Relaxed structures from a DFT study of an O vacancy near the interface of SiO2 on the polar faces of 4H-SiC

They can include metastable forms and reference structures, such as a clean host or a free molecule. Learned potentials proposed many of the starting structures, and made any amorphous part.

A reaction's end (C91H10O63Si120), relaxed in r2SCAN:
284
Lattice="11.0972 0 0 -0.4268 11.089 0 -0.8096 0.6209 25.9901" pbc="T T T"
C 4.039 4.627 0.491
C 3.154 7.621 0.613
C 7.944 1.034 0.732
C 4.909 1.631 0.655
C 0.957 5.295 0.719
C 6.141 6.856 0.687
C 8.263 9.017 0.701
C 10.832 0.108 0.757
C 1.869 2.378 0.757
C 9.998 3.046 0.778
C 7.018 3.885 0.765
C 9.171 6.061 0.809
C 0.17 8.285 0.794
C 5.283 9.813 0.788
C 2.299 10.557 0.754
Si 3.607 2.896 1.237
Si 2.739 5.849 1.162
Si 6.581 2.171 1.342
Si 5.721 5.124 1.281
Si 7.839 7.312 1.347
Si 4.862 8.08 1.326
Si 1.883 8.815 1.337
Si 7.018 10.315 1.267
Si 1.443 0.658 1.376
Si 0.591 3.575 1.379
Si 8.723 4.313 1.383
Si -0.237 6.581 1.428
Si 9.97 9.494 1.373
Si 4.016 11.039 1.365
Si 9.617 1.361 1.491
C 2.746 5.843 3.118
C 6.589 2.151 3.229
C 3.613 2.9 3.161
C 5.722 5.11 3.184
C 7.869 7.317 3.228
C 4.872 8.07 3.21
C 1.901 8.805 3.225
C 7.029 10.311 3.187
C 4.027 11.036 3.241
C 1.462 0.669 3.255
C 9.597 1.388 3.325
C 0.613 3.61 3.257
C 8.73 4.356 3.255
C -0.225 6.572 3.281
C 9.995 9.521 3.253
Si 5.306 3.388 3.839
Si 2.336 4.128 3.818
Si 7.433 5.594 3.849
Si 4.445 6.341 3.819
Si 1.494 7.073 3.846
Si 6.587 8.571 3.832
Si 6.167 0.43 3.858
Si 3.18 1.18 3.856
Si 0.206 1.896 3.917
Si 8.294 2.633 3.886
Si 10.441 4.845 3.886
Si 9.578 7.804 3.882
Si 3.603 9.307 3.862
Si 0.616 10.027 3.876
Si 8.722 10.751 3.894
C 5.318 3.387 5.74
C 2.349 4.131 5.73
C 7.446 5.601 5.74
C 4.46 6.349 5.724
C 1.499 7.079 5.742
C 6.595 8.571 5.732
C 6.175 0.424 5.751
C 3.19 1.179 5.758
C 0.206 1.902 5.79
C 8.301 2.637 5.766
C 10.447 4.854 5.764
C 9.589 7.812 5.763
C 3.614 9.31 5.757
C 0.628 10.035 5.769
C 8.729 10.76 5.774
Si 1.49 0.675 6.403
Si 9.585 1.401 6.385
Si 6.592 2.145 6.38
Si 3.621 2.899 6.388
Si 0.647 3.635 6.378
Si 8.733 4.367 6.37
Si 5.736 5.117 6.361
Si 2.77 5.85 6.38
Si -0.21 6.584 6.367
Si 7.87 7.333 6.361
Si 4.892 8.074 6.371
Si 1.915 8.806 6.388
Si 10.017 9.537 6.394
Si 7.021 10.285 6.395
Si 4.044 11.034 6.392
C 8.744 4.37 8.244
C 5.741 5.123 8.245
C -0.198 6.594 8.242
C 7.876 7.345 8.237
C 1.499 0.682 8.292
C 9.592 1.403 8.256
C 6.596 2.141 8.264
C 3.632 2.897 8.29
C 0.661 3.639 8.254
C 2.776 5.854 8.278
C 4.901 8.078 8.267
C 1.925 8.812 8.278
C 10.026 9.547 8.275
C 7.027 10.294 8.286
C 4.052 11.036 8.291
Si 10.054 3.122 8.847
Si 7.009 3.872 8.847
Si 9.177 6.124 8.828
Si 7.889 0.933 8.92
Si 1.928 2.415 8.927
Si 4.051 4.621 8.924
Si 1.07 5.359 8.906
Si 6.179 6.844 8.892
Si 3.205 7.579 8.918
Si 0.216 8.315 8.896
Si 8.312 9.062 8.901
Si 5.324 9.799 8.93
Si 2.354 10.538 8.924
Si -0.644 11.279 8.904
Si 4.903 1.666 8.955
C 10.075 3.114 10.702
C 7.007 3.868 10.698
C 9.183 6.133 10.677
C 7.902 0.943 10.829
C 1.935 2.428 10.834
C 4.062 4.626 10.834
C 1.075 5.361 10.812
C 6.187 6.848 10.789
C 3.215 7.585 10.824
C 0.222 8.315 10.783
C 8.318 9.068 10.794
C 5.331 9.803 10.841
C 2.365 10.545 10.819
C -0.635 11.29 10.79
C 4.913 1.671 10.895
Si 8.756 4.364 11.125
Si 1.504 0.693 11.413
Si 9.619 1.444 11.445
Si 5.796 5.111 11.407
Si -0.232 6.582 11.387
Si 7.907 7.321 11.383
Si 1.924 8.819 11.425
Si 10.043 9.561 11.383
Si 7.043 10.304 11.448
Si 6.645 2.189 11.488
Si 3.628 2.919 11.519
Si 0.624 3.642 11.451
Si 2.786 5.861 11.456
Si 4.923 8.076 11.471
Si 4.06 11.023 11.52
C 8.762 4.327 12.847
C 1.521 0.696 13.271
C 5.846 5.108 13.293
C -0.25 6.563 13.278
C 7.93 7.3 13.268
C 1.912 8.822 13.303
C 10.057 9.568 13.252
C 7.049 10.303 13.343
C 9.63 1.461 13.379
C 6.672 2.21 13.428
C 0.588 3.652 13.397
C 2.805 5.879 13.361
C 4.942 8.072 13.416
C 3.615 2.944 13.491
C 4.073 11.011 13.483
Si 10.219 4.839 13.843
Si 7.682 5.472 13.8
Si 9.627 7.83 13.831
Si 4.573 6.316 13.935
Si 1.446 7.095 13.894
Si 0.65 10.069 13.888
Si 8.778 10.78 13.881
Si 6.237 0.478 14.046
Si 3.19 1.174 14.008
Si 0.255 1.894 13.96
Si 8.421 2.89 14.009
Si 5.391 3.439 13.993
Si 2.262 4.216 14.038
Si 6.688 8.543 13.952
Si 3.587 9.234 14.057
C 8.782 4.592 15.153
H 1.274 7.166 15.34
O 9.572 7.972 15.465
O 0.664 10.244 15.536
O 2.937 1.061 15.641
O 0.407 1.7 15.631
O 5.547 3.657 15.634
O 1.966 4.505 15.649
O 4.764 6.179 15.575
O 7.005 8.572 15.591
O 8.761 10.526 15.552
O 6.303 0.578 15.686
O 3.344 8.936 15.672
O 8.634 2.029 15.814
H 8.792 1.052 15.882
Si 8.501 8.996 16.125
Si 1.484 0.59 16.227
H 9.466 2.386 16.174
H 8.782 4.711 16.236
Si 5.151 4.934 16.548
Si 2.356 5.135 17.092
O 2.4 6.752 17.126
Si 3.057 8.242 17.123
Si 6.366 0.797 17.299
O 3.831 4.56 17.41
O 6.188 5.313 17.723
O 8.732 8.884 17.696
O 1.544 0.437 17.841
O 4.968 1.511 17.775
O 4.5 8.153 17.835
O 6.062 10.358 17.882
O 9.636 1.29 18.021
O 2.051 9.129 18.037
O 1.44 4.555 18.3
Si 8.179 1.939 18.421
O 8.403 3.585 18.474
H 10.403 1.487 18.571
O 8.831 6.332 18.604
Si 5.555 9.036 18.668
Si 8.357 7.865 18.899
Si 1.425 10.324 18.929
O 6.755 8.029 19.073
Si 4.51 2.215 19.166
O 2.929 2.547 19.207
Si 5.774 5.071 19.312
Si 8.546 4.93 19.403
O 5.358 3.524 19.499
Si 1.826 3.648 19.599
O 0.003 10.017 19.63
H 4.744 5.986 19.792
O 7.834 1.411 19.92
O 4.829 9.55 20.006
O 0.471 2.889 20.101
O 7.144 5.211 20.167
O 9.104 8.399 20.219
O 2.454 10.64 20.163
O 4.88 1.159 20.322
O 9.702 4.689 20.501
Si 4.003 10.747 20.687
O 2.363 4.573 20.842
Si 10.033 9.597 20.773
Si -0.581 3.486 21.213
O 9.09 10.842 21.21
Si 8.552 1.059 21.314
O 9.519 2.318 21.68
O 1.013 6.645 21.729
O -0.258 8.993 22.045
Si 1.585 5.179 22.14
O 4.454 10.642 22.242
O 7.317 0.86 22.342
O 0.326 4.151 22.402
Si 0.182 7.608 22.736
Si 5.551 11.461 23.126
O 9.954 6.774 23.192
O 2.465 5.412 23.482
O 5.167 1.519 23.88
O 1.152 7.898 24.006
O 8.811 4.454 24.095
O 4.121 3.687 24.23
O 9.753 2.034 24.31
O 5.02 5.994 24.281
O 3.927 8.205 24.258
O 6.675 8.211 24.272
O 2.354 10.121 24.325
O 8.658 10.39 24.322
O -0.034 11.22 24.331
O 2.573 1.597 24.377
O 6.078 10.581 24.359
Si 9.575 5.867 24.469
Si 3.637 5.155 24.588
Si 4.034 2.199 24.772
Si 5.298 7.506 24.808
Si 2.427 8.565 24.752
Si 7.291 9.645 24.844
Si 1.466 11.319 24.904
Si 9.602 11.625 24.885
Si 8.781 3.116 25.043
O 7.434 2.126 25.321
O -0.104 5.656 25.277
O 8.545 6.763 25.351
H 0.981 3.012 25.652
H 6.24 4.491 25.66
H -0.658 8.861 25.689
H 4.436 10.446 25.687

A reaction's end (C91H10O63Si120), relaxed in r2SCAN:
284
Lattice="11.0972 0 0 -0.4268 11.089 0 -0.8096 0.6209 25.9901" pbc="T T T"
C 4.074 4.651 0.501
C 4.947 1.649 0.621
C 3.174 7.638 0.611
C 10.862 0.126 0.746
C 7.971 1.058 0.722
C 1.897 2.396 0.746
C 0.98 5.317 0.719
C 6.165 6.879 0.689
C 8.281 9.05 0.675
C 2.328 10.574 0.743
C 10.024 3.066 0.772
C 7.042 3.905 0.769
C 9.189 6.083 0.803
C 0.189 8.303 0.79
C 5.316 9.829 0.76
Si 3.638 2.91 1.22
Si 2.762 5.867 1.163
Si 6.606 2.189 1.336
Si 5.749 5.145 1.288
Si 7.861 7.341 1.336
Si 4.883 8.099 1.318
Si 1.902 8.832 1.33
Si 7.042 10.337 1.258
Si 4.045 11.057 1.342
Si 1.47 0.674 1.367
Si 0.616 3.592 1.372
Si 8.747 4.332 1.381
Si -0.218 6.599 1.426
Si 9.989 9.514 1.36
Si 9.644 1.378 1.481
C 2.757 5.853 3.117
C 1.476 0.677 3.248
C 6.601 2.16 3.224
C 3.629 2.906 3.15
C 5.736 5.122 3.187
C 7.882 7.331 3.22
C 4.883 8.082 3.203
C 1.911 8.814 3.22
C 10.005 9.531 3.244
C 7.04 10.321 3.179
C 4.043 11.045 3.225
C 9.609 1.397 3.317
C 0.627 3.618 3.251
C 8.743 4.365 3.253
C -0.216 6.581 3.279
Si 3.192 1.186 3.846
Si 5.317 3.395 3.834
Si 2.349 4.133 3.813
Si 7.445 5.604 3.846
Si 4.455 6.35 3.816
Si 1.503 7.081 3.843
Si 6.597 8.58 3.827
Si 6.177 0.437 3.851
Si 0.218 1.903 3.911
Si 8.305 2.64 3.881
Si 10.452 4.852 3.884
Si 9.587 7.814 3.879
Si 3.612 9.316 3.855
Si 0.625 10.034 3.87
Si 8.732 10.759 3.888
C 6.174 0.421 5.746
C 5.318 3.384 5.737
C 2.349 4.128 5.727
C 7.447 5.6 5.738
C 4.458 6.348 5.722
C 1.498 7.077 5.741
C 6.593 8.569 5.728
C 3.19 1.176 5.752
C 0.206 1.9 5.787
C 8.302 2.635 5.762
C 10.448 4.853 5.763
C 9.589 7.812 5.763
C 3.612 9.308 5.752
C 0.626 10.033 5.766
C 8.728 10.758 5.77
Si 1.487 0.67 6.4
Si 9.584 1.398 6.382
Si 6.59 2.14 6.374
Si 3.619 2.895 6.384
Si 0.645 3.631 6.377
Si 8.732 4.364 6.368
Si 5.734 5.115 6.357
Si 2.767 5.847 6.379
Si -0.212 6.582 6.368
Si 7.868 7.331 6.359
Si 4.888 8.07 6.369
Si 1.912 8.801 6.387
Si 10.015 9.535 6.395
Si 7.019 10.281 6.392
Si 4.042 11.029 6.387
C 8.732 4.358 8.245
C 5.729 5.112 8.242
C -0.21 6.583 8.246
C 7.863 7.333 8.235
C 1.484 0.668 8.291
C 9.58 1.391 8.254
C 6.583 2.126 8.258
C 3.618 2.884 8.286
C 0.648 3.628 8.256
C 2.762 5.841 8.279
C 4.888 8.064 8.267
C 1.911 8.797 8.28
C 10.015 9.536 8.28
C 7.016 10.28 8.285
C 4.038 11.019 8.286
Si 10.041 3.107 8.85
Si 6.993 3.857 8.84
Si 9.163 6.114 8.827
Si 7.877 0.918 8.917
Si 4.886 1.647 8.945
Si 1.913 2.4 8.926
Si 4.036 4.607 8.922
Si 1.055 5.346 8.913
Si 6.166 6.83 8.892
Si 3.19 7.563 8.923
Si 0.201 8.302 8.905
Si 8.3 9.046 8.904
Si 5.31 9.782 8.927
Si 2.337 10.521 8.923
Si -0.661 11.266 8.91
C 10.05 3.093 10.709
C 6.981 3.843 10.692
C 9.159 6.117 10.674
C 7.879 0.919 10.828
C 1.907 2.403 10.832
C 4.036 4.602 10.831
C 1.05 5.339 10.825
C 6.165 6.824 10.793
C 3.192 7.559 10.834
C 0.196 8.294 10.797
C 8.297 9.042 10.799
C 5.31 9.774 10.836
C 2.333 10.517 10.815
C -0.667 11.271 10.803
C 4.882 1.637 10.88
Si 8.729 4.35 11.105
Si 1.474 0.668 11.418
Si 5.769 5.086 11.403
Si -0.262 6.558 11.4
Si 7.881 7.296 11.395
Si 1.899 8.793 11.437
Si 10.014 9.54 11.404
Si 7.021 10.276 11.445
Si 9.587 1.426 11.459
Si 6.607 2.157 11.466
Si 3.601 2.888 11.506
Si 0.601 3.615 11.461
Si 2.762 5.832 11.472
Si 4.899 8.05 11.479
Si 4.026 10.983 11.509
C 8.731 4.332 12.827
C 1.478 0.663 13.271
C 5.811 5.068 13.285
C -0.298 6.529 13.298
C 7.896 7.269 13.293
C 1.876 8.782 13.317
C 10.014 9.554 13.278
C 7.022 10.272 13.333
C 9.583 1.453 13.436
C 6.62 2.166 13.402
C 0.558 3.615 13.41
C 2.775 5.837 13.389
C 4.914 8.033 13.428
C 3.583 2.897 13.46
C 4.025 10.951 13.455
Si 7.634 5.435 13.806
Si 8.355 2.884 13.907
Si 10.187 4.789 13.854
Si 1.404 7.055 13.904
Si 9.589 7.812 13.862
Si 0.618 10.038 13.905
Si 8.729 10.781 13.92
Si 6.182 0.417 14.002
Si 3.161 1.127 13.98
Si 0.228 1.862 14.011
Si 5.343 3.397 13.976
Si 2.244 4.154 14.048
Si 4.55 6.276 13.956
Si 6.655 8.521 13.965
Si 3.547 9.164 14.094
C 8.712 4.434 15.146
H 1.197 7.129 15.339
O 9.523 7.964 15.501
O 6.19 0.434 15.627
O 2.958 1.002 15.609
O 5.481 3.603 15.608
O 4.782 6.134 15.591
O 6.972 8.581 15.603
O 0.668 10.199 15.553
O 8.726 10.548 15.572
O 0.438 1.642 15.652
O 2.011 4.328 15.679
O 3.315 8.76 15.708
Si 8.466 9.026 16.13
Si 1.519 0.543 16.242
H 8.697 4.465 16.229
H 8.776 1.1 16.546
Si 5.17 4.876 16.556
O 8.513 1.974 16.876
Si 2.35 4.994 17.119
O 2.193 6.595 17.055
Si 2.941 8.034 17.141
Si 5.545 11.495 17.223
O 3.869 4.558 17.467
O 4.873 1.546 17.636
O 5.103 9.993 17.649
O 6.301 5.169 17.674
O 8.672 9.052 17.708
O 1.314 11.436 17.834
H 7.193 0.55 17.971
O 4.27 7.662 18.003
O 1.994 8.966 18.072
Si 9.105 2.31 18.345
O -0.533 1.637 18.358
O 9.081 3.935 18.435
O 1.508 4.415 18.379
Si 5.263 8.743 18.663
O 8.986 6.612 18.756
O 6.683 8.012 18.915
Si 8.298 8.07 18.935
Si 1.464 10.231 18.928
H 0.027 1.81 19.124
Si 4.613 2.135 19.125
Si 5.99 4.911 19.282
O 3.077 2.557 19.439
O 5.575 3.364 19.476
Si 8.864 5.157 19.469
O 8.273 1.705 19.64
O 0.018 9.999 19.619
Si 1.968 3.678 19.754
H 4.972 5.802 19.827
O 5.062 0.917 20.08
O 7.376 5.107 20.097
O 4.778 9.272 20.107
O 2.494 10.55 20.166
O 8.859 8.751 20.277
O 0.626 2.968 20.369
O 9.955 4.967 20.647
Si 4.057 10.613 20.644
Si 10.013 9.767 20.784
O 2.462 4.717 20.921
Si 8.657 1.312 21.17
O 9.26 11.136 21.221
Si -0.47 3.68 21.373
O 9.5 2.595 21.734
O 1.057 6.776 21.756
O -0.332 9.064 22.041
O 7.316 1.023 22.065
Si 1.675 5.341 22.207
O 4.523 10.697 22.194
O 0.446 4.304 22.571
Si 0.16 7.703 22.741
Si 5.638 11.581 22.993
O 9.955 6.826 23.191
O 2.558 5.621 23.53
O 5.232 1.621 23.774
O 1.106 8.005 24.027
O 8.852 4.48 24.087
O 4.075 3.73 24.195
O 6.219 10.722 24.221
O 2.637 1.599 24.347
O 9.776 2.049 24.303
O 5.111 6.003 24.314
O 3.93 8.179 24.255
O 6.666 8.291 24.263
O 2.422 10.142 24.33
O 8.738 10.386 24.315
O 0.02 11.258 24.314
Si 9.596 5.903 24.464
Si 3.697 5.212 24.612
Si 4.088 2.231 24.72
Si 5.327 7.535 24.812
Si 2.439 8.582 24.751
Si 7.325 9.711 24.805
Si 1.518 11.338 24.892
Si 9.652 11.643 24.871
Si 8.811 3.141 25.034
O 7.453 2.165 25.312
O -0.084 5.704 25.274
O 8.541 6.778 25.342
H 1.005 3.027 25.64
H 6.266 4.516 25.664
H -0.639 8.873 25.686
H 4.477 10.462 25.657

A reaction's end (C91H10O63Si120), relaxed in r2SCAN:
284
Lattice="11.0972 0 0 -0.4268 11.089 0 -0.8096 0.6209 25.9901" pbc="T T T"
C 4.061 4.639 0.492
C 4.948 1.637 0.63
C 3.174 7.634 0.618
C 10.857 0.123 0.749
C 7.966 1.051 0.73
C 1.891 2.389 0.747
C 0.972 5.31 0.717
C 6.161 6.869 0.687
C 8.283 9.036 0.691
C 2.325 10.572 0.744
C 10.018 3.061 0.773
C 7.036 3.899 0.768
C 9.185 6.077 0.807
C 0.189 8.299 0.793
C 5.311 9.822 0.767
Si 3.634 2.901 1.22
Si 2.756 5.86 1.16
Si 6.602 2.184 1.344
Si 5.74 5.137 1.283
Si 7.856 7.331 1.344
Si 4.882 8.092 1.323
Si 1.901 8.829 1.333
Si 7.039 10.33 1.261
Si 1.465 0.67 1.37
Si 0.61 3.586 1.374
Si 8.741 4.327 1.382
Si -0.222 6.595 1.427
Si 9.989 9.51 1.367
Si 4.042 11.05 1.35
Si 9.639 1.374 1.486
C 2.753 5.851 3.116
C 6.598 2.16 3.23
C 3.625 2.904 3.151
C 5.73 5.12 3.185
C 7.877 7.328 3.226
C 4.881 8.081 3.207
C 1.909 8.815 3.223
C 10.004 9.53 3.25
C 7.037 10.32 3.183
C 4.04 11.043 3.231
C 1.472 0.676 3.251
C 9.606 1.396 3.321
C 0.622 3.616 3.253
C 8.739 4.364 3.255
C -0.219 6.58 3.28
Si 5.312 3.395 3.837
Si 2.345 4.132 3.813
Si 7.44 5.603 3.848
Si 4.451 6.349 3.817
Si 1.5 7.081 3.845
Si 6.594 8.58 3.831
Si 6.174 0.437 3.856
Si 3.189 1.185 3.85
Si 0.214 1.903 3.915
Si 8.302 2.64 3.885
Si 10.448 4.852 3.885
Si 9.584 7.813 3.882
Si 3.61 9.315 3.859
Si 0.622 10.035 3.875
Si 8.729 10.759 3.892
C 5.315 3.389 5.739
C 2.346 4.132 5.728
C 7.443 5.604 5.741
C 4.456 6.353 5.723
C 1.496 7.083 5.742
C 6.591 8.575 5.732
C 6.171 0.425 5.75
C 3.187 1.18 5.756
C 0.203 1.904 5.79
C 8.299 2.639 5.766
C 10.445 4.857 5.764
C 9.586 7.816 5.765
C 3.609 9.313 5.756
C 0.623 10.038 5.77
C 8.725 10.763 5.774
Si 1.484 0.676 6.405
Si 9.58 1.403 6.386
Si 6.587 2.146 6.379
Si 3.615 2.9 6.387
Si 0.642 3.636 6.379
Si 8.729 4.369 6.371
Si 5.73 5.12 6.36
Si 2.765 5.852 6.38
Si -0.214 6.588 6.369
Si 7.865 7.337 6.362
Si 4.886 8.077 6.372
Si 1.91 8.808 6.39
Si 10.011 9.54 6.399
Si 7.015 10.286 6.397
Si 4.039 11.035 6.393
C 8.731 4.367 8.247
C 5.726 5.122 8.244
C -0.212 6.593 8.245
C 7.861 7.344 8.239
C 1.482 0.678 8.297
C 9.577 1.4 8.259
C 6.581 2.136 8.264
C 3.615 2.894 8.288
C 0.645 3.636 8.258
C 2.761 5.851 8.278
C 4.886 8.076 8.269
C 1.909 8.809 8.282
C 10.011 9.546 8.283
C 7.012 10.29 8.291
C 4.036 11.032 8.292
Si 6.992 3.869 8.842
Si 9.162 6.125 8.828
Si 7.874 0.928 8.924
Si 1.912 2.41 8.932
Si 10.039 3.115 8.853
Si 4.033 4.616 8.924
Si 1.054 5.356 8.909
Si 6.162 6.841 8.892
Si 3.188 7.576 8.921
Si 0.199 8.313 8.905
Si 8.295 9.059 8.91
Si 5.307 9.796 8.936
Si 2.336 10.534 8.931
Si -0.663 11.276 8.915
Si 4.883 1.661 8.953
C 10.047 3.103 10.713
C 6.981 3.86 10.692
C 9.161 6.13 10.675
C 7.876 0.933 10.837
C 1.908 2.418 10.838
C 4.035 4.615 10.835
C 1.05 5.353 10.815
C 6.161 6.84 10.79
C 3.189 7.577 10.827
C 0.195 8.309 10.796
C 8.292 9.06 10.807
C 5.304 9.797 10.849
C 2.335 10.537 10.825
C -0.668 11.284 10.807
C 4.88 1.66 10.889
Si 8.73 4.364 11.108
Si 1.473 0.685 11.428
Si 5.767 5.102 11.401
Si -0.256 6.572 11.396
Si 7.878 7.31 11.388
Si 1.898 8.811 11.436
Si 10.013 9.554 11.408
Si 9.586 1.434 11.467
Si 6.606 2.178 11.467
Si 3.598 2.906 11.527
Si 0.6 3.632 11.456
Si 2.759 5.852 11.461
Si 4.894 8.068 11.476
Si 7.014 10.293 11.463
Si 4.025 11.015 11.531
C 8.734 4.347 12.83
C 1.471 0.684 13.275
C 5.809 5.091 13.285
C -0.283 6.543 13.294
C 7.894 7.282 13.28
C 1.88 8.808 13.312
C 10.016 9.563 13.281
C 6.624 2.197 13.393
C 0.556 3.638 13.393
C 2.773 5.865 13.367
C 4.905 8.058 13.422
C 7.011 10.291 13.364
C 9.582 1.458 13.452
C 3.577 2.925 13.502
C 4.027 11.002 13.489
Si 10.195 4.807 13.849
Si 7.634 5.452 13.803
Si 9.594 7.814 13.838
Si 8.36 2.895 13.905
Si 4.539 6.299 13.936
Si 1.417 7.084 13.907
Si 0.623 10.061 13.912
Si 8.727 10.776 13.939
Si 6.189 0.471 14.04
Si 0.235 1.89 14.006
Si 5.349 3.422 13.984
Si 2.23 4.198 14.041
Si 6.645 8.524 13.962
Si 3.125 1.151 14.053
Si 3.551 9.225 14.073
C 8.719 4.45 15.149
H 1.248 7.152 15.355
O 9.52 7.889 15.478
O 0.663 10.201 15.547
O 0.438 1.74 15.646
O 5.56 3.634 15.621
O 1.927 4.486 15.649
O 4.75 6.144 15.571
O 6.95 8.514 15.607
O 8.711 10.447 15.58
O 6.239 0.622 15.668
O 2.841 1.022 15.652
O 3.32 8.922 15.69
Si 8.45 8.92 16.124
H 8.704 4.498 16.235
Si 1.388 0.525 16.377
Si 5.14 4.899 16.542
H 9.934 2.221 16.817
H 9.64 11.178 16.789
O 9.014 1.928 16.879
Si 2.36 5.096 17.085
O 2.463 6.704 17.098
Si 3.107 8.193 17.137
Si 6.249 0.859 17.274
O 3.822 4.477 17.384
O -0.686 11.336 17.374
O 4.833 1.52 17.748
O 6.156 5.301 17.728
O 8.748 8.9 17.694
O 4.584 8.138 17.785
O 6.023 10.427 17.878
O 1.603 11.432 17.904
H -0.687 10.691 18.1
Si 8.065 2.122 18.179
O 2.135 8.964 18.185
O 1.447 4.568 18.314
O 8.327 3.695 18.588
Si 5.57 9.072 18.644
O 8.818 6.391 18.67
Si 8.373 7.926 18.937
Si 1.602 10.248 19.005
O 6.783 8.106 19.096
Si 4.461 2.205 19.169
O 2.9 2.566 19.304
Si 5.723 5.056 19.313
O 5.374 3.487 19.498
Si 8.488 5.024 19.501
O 8.338 1.266 19.56
Si 1.802 3.684 19.637
O 0.076 10.017 19.578
H 4.64 5.933 19.749
O 4.831 9.523 19.992
O 0.419 2.986 20.12
O 7.055 5.305 20.209
O 9.14 8.488 20.232
O 4.89 1.118 20.283
O 2.479 10.534 20.344
O 9.647 4.804 20.597
Si 4.051 10.713 20.725
Si -0.966 9.635 20.782
O 2.363 4.599 20.876
Si 8.668 1.082 21.137
Si -0.619 3.569 21.236
O 9.255 10.907 21.256
O 9.45 2.407 21.651
O 1.034 6.659 21.752
O 7.325 0.873 22.05
O -0.163 9.016 22.037
Si 1.588 5.192 22.174
O 4.546 10.627 22.256
O 0.31 4.188 22.439
Si 0.211 7.625 22.753
Si 5.657 11.525 23.031
O 9.959 6.821 23.199
O 2.475 5.421 23.511
O 5.253 1.589 23.775
O 1.163 7.9 24.036
O 8.823 4.477 24.091
O 4.164 3.711 24.225
O 2.66 1.591 24.347
O 9.747 2.043 24.296
O 5.045 6.017 24.281
O 3.94 8.217 24.26
O 6.668 8.273 24.266
O 2.369 10.122 24.316
O 8.748 10.365 24.328
O 6.23 10.709 24.287
O 0.013 11.289 24.312
Si 9.58 5.894 24.466
Si 3.667 5.17 24.594
Si 4.118 2.208 24.728
Si 5.315 7.53 24.809
Si 2.443 8.574 24.761
Si 7.34 9.682 24.828
Si 1.511 11.342 24.892
Si 9.641 11.644 24.873
Si 8.793 3.137 25.037
O 7.437 2.164 25.322
O -0.102 5.678 25.275
O 8.539 6.781 25.346
H 0.998 3.02 25.642
H 6.255 4.504 25.663
H -0.643 8.873 25.687
H 4.471 10.454 25.663
